Relaxed structures from a DFT study of these cases:
- MoO2Cl2 adsorbed on TiN(111), with a full layer of NH in the places of the next N
- the reaction N-H* + MoO2Cl2 → N-MoOCl2(OH)* on TiN(111), with a full layer of NH in the places of the next N
- the reaction N-H* + MoO2Cl2 → N-MoO2Cl* + HCl on TiN(111), with a full layer of NH in the places of the next N

They can include metastable forms and reference structures, such as a clean host or a free molecule. Learned potentials proposed many of the starting structures, and made any amorphous part.

A slab (Cl2H12MoN48O14Ti48, net moment 0.9 μB), relaxed in r2SCAN+rVV10 with the first 48 atoms held:
125
Lattice="10.3475 0 0 -5.1737 8.9612 0 0 0 30" pbc="T T F"
O 1.725 0 6
O 6.898 0 6
O -0.862 1.494 6
O 4.312 1.494 6
O 1.725 2.987 6
O 6.898 2.987 6
O -0.862 4.481 6
O 4.312 4.481 6
O -3.449 5.974 6
O 1.725 5.974 6
O -0.862 7.468 6
O 4.312 7.468 6
Ti 3.449 0 6.95
Ti 8.623 0 6.95
Ti 0.862 1.494 6.95
Ti 6.036 1.494 6.95
Ti -1.725 2.987 6.95
Ti 3.449 2.987 6.95
Ti 0.862 4.481 6.95
Ti 6.036 4.481 6.95
Ti -1.725 5.974 6.95
Ti 3.449 5.974 6.95
Ti -4.312 7.468 6.95
Ti 0.862 7.468 6.95
N 0 0 8.169
N 5.174 0 8.169
N 2.587 1.494 8.169
N 7.761 1.494 8.169
N 0 2.987 8.169
N 5.174 2.987 8.169
N -2.587 4.481 8.169
N 2.587 4.481 8.169
N 0 5.974 8.169
N 5.174 5.974 8.169
N -2.587 7.468 8.169
N 2.587 7.468 8.169
Ti 1.725 0 9.389
Ti 6.898 0 9.389
Ti -0.862 1.494 9.389
Ti 4.312 1.494 9.389
Ti 1.725 2.987 9.389
Ti 6.898 2.987 9.389
Ti -0.862 4.481 9.389
Ti 4.312 4.481 9.389
Ti -3.449 5.974 9.389
Ti 1.725 5.974 9.389
Ti -0.862 7.468 9.389
Ti 4.312 7.468 9.389
N 3.452 0.002 10.608
N 8.621 0 10.611
N 0.861 1.494 10.611
N 6.037 1.496 10.609
N 3.45 2.991 10.613
N 8.623 2.985 10.612
N 0.864 4.48 10.61
N 6.035 4.482 10.61
N -1.721 5.974 10.608
N 3.448 5.977 10.61
N -4.31 7.468 10.609
N 0.866 7.468 10.611
Ti 5.179 0.003 11.829
Ti 10.342 0.004 11.827
Ti 2.587 1.494 11.823
Ti 7.762 1.487 11.836
Ti 0.006 2.991 11.829
Ti 5.181 2.988 11.829
Ti -2.587 4.484 11.823
Ti 2.59 4.493 11.834
Ti 0.003 5.973 11.829
Ti 5.169 5.971 11.828
Ti -2.582 7.468 11.818
Ti 2.59 7.468 11.834
N 1.726 0.003 13.038
N 4.313 1.498 13.044
N 1.722 2.987 13.049
N 6.897 2.989 13.049
N -0.861 4.478 13.047
N -3.448 5.973 13.039
N -0.854 7.468 13.041
N 4.303 7.467 13.046
N 9.482 1.484 13.055
N 4.308 4.492 13.056
N 1.73 5.978 13.058
N 1.731 8.958 13.058
Ti 3.457 -0.001 14.283
Ti 0.85 1.48 14.313
Ti 6.03 1.495 14.3
Ti 3.442 2.993 14.291
Ti 8.613 2.984 14.288
Ti 0.858 4.483 14.304
Ti 6.028 4.492 14.303
Ti -1.715 5.975 14.286
Ti 3.449 5.991 14.33
Ti -4.3 7.47 14.254
Ti 0.868 7.469 14.285
Ti 3.441 8.949 14.329
N 0.017 0.01 15.315
N 5.165 0.017 15.314
N 2.587 1.492 15.342
N -0.005 2.986 15.348
N 5.17 2.991 15.348
N -2.588 4.483 15.345
N 2.582 4.467 15.343
N -0.006 5.961 15.326
N 5.191 5.975 15.337
N -2.579 7.468 15.335
N 7.753 1.505 15.353
N 2.604 7.467 15.493
H -0.016 6.094 16.342
H 5.201 6.153 16.343
H 5.114 8.695 16.309
H -0.017 8.856 16.332
H 2.603 1.477 16.357
H 7.755 1.495 16.374
H -0.014 2.983 16.364
H 5.171 2.989 16.365
H -2.574 4.499 16.361
H 2.58 4.538 16.361
H -2.574 7.469 16.353
Mo 2.636 7.384 17.469
O 4.618 7.592 17.562
O 2.621 5.797 18.018
Cl 0.226 7.551 18.023
H 4.861 7.993 18.405
Cl 7.892 0.449 18.721

A slab (ClH11MoN48O14Ti48), relaxed in r2SCAN+rVV10 with the first 48 atoms held:
123
Lattice="10.3475 0 0 -5.1737 8.9612 0 0 0 30" pbc="T T F"
O 1.725 0 6
O 6.898 0 6
O -0.862 1.494 6
O 4.311 1.494 6
O 1.725 2.987 6
O 6.898 2.987 6
O -0.862 4.481 6
O 4.311 4.481 6
O -3.449 5.974 6
O 1.725 5.974 6
O -0.862 7.468 6
O 4.312 7.468 6
Ti 3.449 0 6.95
Ti 8.623 0 6.95
Ti 0.862 1.494 6.95
Ti 6.036 1.494 6.95
Ti -1.725 2.987 6.95
Ti 3.449 2.987 6.95
Ti 0.862 4.481 6.95
Ti 6.036 4.481 6.95
Ti -1.725 5.974 6.95
Ti 3.449 5.974 6.95
Ti -4.311 7.468 6.95
Ti 0.862 7.468 6.95
N 0 0 8.169
N 5.174 0 8.169
N 2.587 1.494 8.169
N 7.761 1.494 8.169
N 0 2.987 8.169
N 5.174 2.987 8.169
N -2.587 4.481 8.169
N 2.587 4.481 8.169
N 0 5.974 8.169
N 5.174 5.974 8.169
N -2.587 7.468 8.169
N 2.587 7.468 8.169
Ti 1.725 0 9.389
Ti 6.898 0 9.389
Ti -0.862 1.494 9.389
Ti 4.311 1.494 9.389
Ti 1.725 2.987 9.389
Ti 6.898 2.987 9.389
Ti -0.862 4.481 9.389
Ti 4.311 4.481 9.389
Ti -3.449 5.974 9.389
Ti 1.725 5.974 9.389
Ti -0.862 7.468 9.389
Ti 4.312 7.468 9.389
N 8.622 0.003 10.611
N 0.864 1.494 10.611
N 6.036 1.495 10.611
N -1.721 2.987 10.611
N 3.451 2.987 10.61
N 0.864 4.481 10.611
N 6.036 4.479 10.612
N -1.725 5.972 10.611
N 3.448 5.977 10.61
N 0.861 7.469 10.611
N 6.035 7.467 10.611
N -1.726 8.959 10.61
Ti 0.001 0 11.827
Ti 5.172 0.004 11.835
Ti 2.593 1.495 11.833
Ti 7.757 1.499 11.839
Ti 0.007 2.988 11.835
Ti 5.175 2.988 11.831
Ti 2.593 4.479 11.833
Ti 7.757 4.476 11.838
Ti 0 5.975 11.827
Ti 5.173 5.972 11.834
Ti -2.59 7.464 11.831
Ti 2.584 7.473 11.832
N 1.722 -0.001 13.049
N -0.861 1.493 13.049
N 4.313 1.496 13.05
N -0.861 4.481 13.049
N 1.722 5.974 13.049
N -0.861 7.467 13.048
N 4.312 7.468 13.048
N 6.895 0.003 13.054
N 1.73 2.987 13.056
N 6.895 2.987 13.055
N 4.314 4.478 13.05
N 6.895 5.971 13.054
Ti 3.447 0 14.275
Ti 8.623 0.001 14.287
Ti 0.864 1.493 14.296
Ti 6.043 1.479 14.283
Ti -1.726 2.988 14.284
Ti 3.426 2.987 14.276
Ti 0.864 4.484 14.298
Ti 6.042 4.496 14.284
Ti -1.725 5.975 14.286
Ti 3.447 5.975 14.275
Ti 0.859 7.474 14.299
Ti 6.032 7.463 14.298
N 2.582 1.49 15.343
N 7.766 1.489 15.346
N -2.582 4.486 15.346
N 2.582 4.485 15.342
N 5.169 5.981 15.349
N -2.586 7.472 15.348
N 2.588 7.465 15.348
N -0.004 8.954 15.348
N 10.345 0 15.356
N -0.006 2.988 15.352
N -0.003 5.975 15.356
N 5.18 2.987 15.454
H 5.079 0.04 16.36
H 2.662 1.448 16.357
H 7.821 1.511 16.36
H -0.003 2.986 16.368
H -2.526 4.466 16.36
H 2.666 4.524 16.356
H 5.08 5.939 16.361
H -0.002 5.978 16.371
H -2.577 7.485 16.364
H 2.598 7.45 16.364
H -5.171 8.959 16.371
Mo 5.138 2.986 17.317
O 4.299 1.583 17.824
O 4.278 4.374 17.825
Cl 7.212 2.999 18.341
